Relaxed crystal structures

In9SnTe6 (I4/m), relaxed in r2SCAN+rVV10:
{"group": "I4/m", "cell": {"a": 8.759, "c": 12.499}, "sites": [["In", "2a", 0, 0, 0], ["In", "16i", 0.1199, 0.3292, 0.333], ["Sn", "2b", 0, 0, 0.5], ["Te", "4e", 0, 0, 0.2529], ["Te", "8h", 0.1693, 0.3411, 0]]}

In2BiTe (I41/amd), relaxed in r2SCAN+rVV10:
{"group": "I4_1/amd", "origin": 1, "cell": {"a": 6.209, "c": 12.348}, "sites": [["Bi", "4a", 0, 0, 0], ["Te", "4b", 0, 0, 0.5], ["In", "8e", 0, 0, 0.2518]]}
